Relaxed structures from a DFT study of SiF3 adsorbed on Rh(111)

They can include metastable forms and reference structures, such as a clean host or a free molecule. Learned potentials proposed many of the starting structures, and made any amorphous part.

A slab (F3Rh64Si), relaxed in rev-vdW-DF2 with the first 32 atoms held:
68
Lattice="10.7803 0 0 -5.3901 9.336 0 0 0 22.5" pbc="T T F"
Rh 0 1.556 6
Rh 2.695 1.556 6
Rh 5.39 1.556 6
Rh 8.085 1.556 6
Rh -1.347 3.89 6
Rh 1.347 3.89 6
Rh 4.043 3.89 6
Rh 6.738 3.89 6
Rh -2.695 6.224 6
Rh 0 6.224 6
Rh 2.695 6.224 6
Rh 5.39 6.224 6
Rh -4.043 8.558 6
Rh -1.348 8.558 6
Rh 1.348 8.558 6
Rh 4.043 8.558 6
Rh 1.347 0.778 8.2
Rh 4.043 0.778 8.2
Rh 6.738 0.778 8.2
Rh 9.433 0.778 8.2
Rh 0 3.112 8.2
Rh 2.695 3.112 8.2
Rh 5.39 3.112 8.2
Rh 8.085 3.112 8.2
Rh -1.347 5.446 8.2
Rh 1.347 5.446 8.2
Rh 4.043 5.446 8.2
Rh 6.738 5.446 8.2
Rh -2.695 7.78 8.2
Rh 0 7.78 8.2
Rh 2.695 7.78 8.2
Rh 5.39 7.78 8.2
Rh 2.689 0.004 10.367
Rh 5.388 0 10.368
Rh 1.343 2.343 10.369
Rh 4.035 2.344 10.372
Rh 6.731 2.337 10.366
Rh 9.427 2.338 10.365
Rh -0.002 4.674 10.368
Rh 2.689 4.673 10.366
Rh 5.38 4.673 10.366
Rh 8.079 4.672 10.366
Rh -1.347 7.003 10.372
Rh 1.343 7.005 10.368
Rh 4.036 7.004 10.366
Rh 6.727 7.005 10.369
Rh 2.69 9.335 10.367
Rh 5.379 9.335 10.372
Rh -0.008 1.562 12.532
Rh 2.686 1.558 12.532
Rh 5.383 1.56 12.532
Rh 8.077 1.564 12.53
Rh -1.358 3.894 12.53
Rh 1.337 3.889 12.533
Rh 4.036 3.89 12.539
Rh 6.73 3.894 12.529
Rh -2.705 6.228 12.532
Rh -0.016 6.231 12.54
Rh 5.388 6.229 12.534
Rh -4.048 8.564 12.532
Rh -1.359 8.566 12.533
Rh 1.333 8.571 12.534
Rh 4.037 8.567 12.539
Rh 2.688 6.229 12.592
Si 2.636 6.267 14.883
F 1.155 6.34 15.51
F 3.412 7.517 15.534
F 3.302 4.974 15.569

A slab (F3Rh64Si), relaxed in rev-vdW-DF2 with the first 32 atoms held:
68
Lattice="10.7803 0 0 -5.3901 9.336 0 0 0 22.5" pbc="T T F"
Rh 0 1.556 6
Rh 2.695 1.556 6
Rh 5.39 1.556 6
Rh 8.085 1.556 6
Rh -1.347 3.89 6
Rh 1.347 3.89 6
Rh 4.043 3.89 6
Rh 6.738 3.89 6
Rh -2.695 6.224 6
Rh 0 6.224 6
Rh 2.695 6.224 6
Rh 5.39 6.224 6
Rh -4.043 8.558 6
Rh -1.348 8.558 6
Rh 1.348 8.558 6
Rh 4.043 8.558 6
Rh 1.347 0.778 8.2
Rh 4.043 0.778 8.2
Rh 6.738 0.778 8.2
Rh 9.433 0.778 8.2
Rh 0 3.112 8.2
Rh 2.695 3.112 8.2
Rh 5.39 3.112 8.2
Rh 8.085 3.112 8.2
Rh -1.347 5.446 8.2
Rh 1.347 5.446 8.2
Rh 4.043 5.446 8.2
Rh 6.738 5.446 8.2
Rh -2.695 7.78 8.2
Rh 0 7.78 8.2
Rh 2.695 7.78 8.2
Rh 5.39 7.78 8.2
Rh 2.689 0.004 10.367
Rh 5.39 -0.001 10.372
Rh 10.771 -0.001 10.369
Rh 1.343 2.344 10.372
Rh 4.035 2.342 10.369
Rh 6.731 2.337 10.366
Rh 9.427 2.337 10.365
Rh -0.001 4.673 10.367
Rh 2.69 4.673 10.366
Rh 5.38 4.674 10.366
Rh 8.079 4.672 10.366
Rh -1.348 7.004 10.368
Rh 1.343 7.005 10.368
Rh 4.035 7.005 10.366
Rh 6.726 7.003 10.372
Rh 2.689 9.334 10.368
Rh -0.009 1.56 12.532
Rh 2.687 1.558 12.532
Rh 5.382 1.563 12.532
Rh 8.077 1.563 12.53
Rh -1.358 3.893 12.53
Rh 1.338 3.89 12.539
Rh 4.037 3.889 12.534
Rh 6.731 3.894 12.529
Rh -2.702 6.228 12.532
Rh -0.018 6.231 12.534
Rh 5.387 6.23 12.539
Rh -4.049 8.565 12.532
Rh -1.36 8.564 12.533
Rh 1.333 8.569 12.54
Rh 4.038 8.568 12.533
Rh 2.687 6.228 12.592
Si 2.631 6.26 14.883
F 1.935 4.966 15.538
F 1.83 7.51 15.508
F 4.085 6.329 15.568

A slab (F3Rh64Si), relaxed in rev-vdW-DF2 with the first 32 atoms held:
68
Lattice="10.7803 0 0 -5.3901 9.336 0 0 0 22.5" pbc="T T F"
Rh 0 1.556 6
Rh 2.695 1.556 6
Rh 5.39 1.556 6
Rh 8.085 1.556 6
Rh -1.347 3.89 6
Rh 1.347 3.89 6
Rh 4.043 3.89 6
Rh 6.738 3.89 6
Rh -2.695 6.224 6
Rh 0 6.224 6
Rh 2.695 6.224 6
Rh 5.39 6.224 6
Rh -4.043 8.558 6
Rh -1.348 8.558 6
Rh 1.348 8.558 6
Rh 4.043 8.558 6
Rh 1.347 0.778 8.2
Rh 4.043 0.778 8.2
Rh 6.738 0.778 8.2
Rh 9.433 0.778 8.2
Rh 0 3.112 8.2
Rh 2.695 3.112 8.2
Rh 5.39 3.112 8.2
Rh 8.085 3.112 8.2
Rh -1.347 5.446 8.2
Rh 1.347 5.446 8.2
Rh 4.043 5.446 8.2
Rh 6.738 5.446 8.2
Rh -2.695 7.78 8.2
Rh 0 7.78 8.2
Rh 2.695 7.78 8.2
Rh 5.39 7.78 8.2
Rh 8.079 0.003 10.367
Rh 10.778 -0.001 10.369
Rh 1.341 2.337 10.366
Rh 4.037 2.337 10.365
Rh 6.734 2.343 10.369
Rh 9.426 2.344 10.372
Rh -0.01 4.673 10.366
Rh 2.689 4.672 10.366
Rh 5.389 4.674 10.367
Rh 8.079 4.673 10.366
Rh -1.354 7.004 10.366
Rh 1.337 7.004 10.369
Rh 4.043 7.003 10.372
Rh 6.733 7.005 10.368
Rh -2.7 9.334 10.367
Rh -0.011 9.335 10.372
Rh -0.007 1.56 12.532
Rh 2.687 1.563 12.53
Rh 5.383 1.562 12.532
Rh 8.077 1.558 12.532
Rh -1.354 3.889 12.539
Rh 1.341 3.894 12.529
Rh 4.033 3.894 12.53
Rh 6.727 3.889 12.533
Rh -0.001 6.229 12.533
Rh 2.685 6.228 12.532
Rh 5.375 6.231 12.54
Rh -4.057 8.569 12.534
Rh -1.353 8.566 12.539
Rh 1.342 8.564 12.532
Rh 4.031 8.565 12.533
Rh -2.702 6.228 12.592
Si -2.719 6.234 14.884
F -1.994 4.957 15.543
F 6.589 6.243 15.533
F -1.979 7.503 15.541

A slab (F3Rh64Si), relaxed in rev-vdW-DF2 with the first 32 atoms held:
68
Lattice="10.7803 0 0 -5.3901 9.336 0 0 0 22.5" pbc="T T F"
Rh 0 1.556 6
Rh 2.695 1.556 6
Rh 5.39 1.556 6
Rh 8.085 1.556 6
Rh -1.347 3.89 6
Rh 1.347 3.89 6
Rh 4.043 3.89 6
Rh 6.738 3.89 6
Rh -2.695 6.224 6
Rh 0 6.224 6
Rh 2.695 6.224 6
Rh 5.39 6.224 6
Rh -4.043 8.558 6
Rh -1.348 8.558 6
Rh 1.348 8.558 6
Rh 4.043 8.558 6
Rh 1.347 0.778 8.2
Rh 4.043 0.778 8.2
Rh 6.738 0.778 8.2
Rh 9.433 0.778 8.2
Rh 0 3.112 8.2
Rh 2.695 3.112 8.2
Rh 5.39 3.112 8.2
Rh 8.085 3.112 8.2
Rh -1.347 5.446 8.2
Rh 1.347 5.446 8.2
Rh 4.043 5.446 8.2
Rh 6.738 5.446 8.2
Rh -2.695 7.78 8.2
Rh 0 7.78 8.2
Rh 2.695 7.78 8.2
Rh 5.39 7.78 8.2
Rh 2.689 0.004 10.367
Rh 5.39 -0.001 10.372
Rh 10.771 -0.001 10.369
Rh 1.343 2.344 10.372
Rh 4.035 2.342 10.369
Rh 6.731 2.337 10.366
Rh 9.427 2.337 10.365
Rh -0.001 4.673 10.367
Rh 2.69 4.673 10.366
Rh 5.38 4.674 10.366
Rh 8.079 4.672 10.366
Rh -1.348 7.004 10.368
Rh 1.343 7.005 10.368
Rh 4.035 7.005 10.366
Rh 6.726 7.003 10.372
Rh 2.689 9.334 10.368
Rh -0.009 1.56 12.532
Rh 2.687 1.558 12.532
Rh 5.382 1.563 12.532
Rh 8.077 1.563 12.53
Rh -1.358 3.893 12.53
Rh 1.338 3.89 12.539
Rh 4.037 3.889 12.534
Rh 6.731 3.894 12.529
Rh -2.702 6.228 12.532
Rh -0.018 6.231 12.534
Rh 5.387 6.23 12.539
Rh -4.049 8.565 12.532
Rh -1.36 8.565 12.533
Rh 1.333 8.569 12.54
Rh 4.038 8.568 12.533
Rh 2.687 6.229 12.592
Si 2.632 6.262 14.883
F 1.934 4.968 15.539
F 1.832 7.512 15.508
F 4.085 6.329 15.567
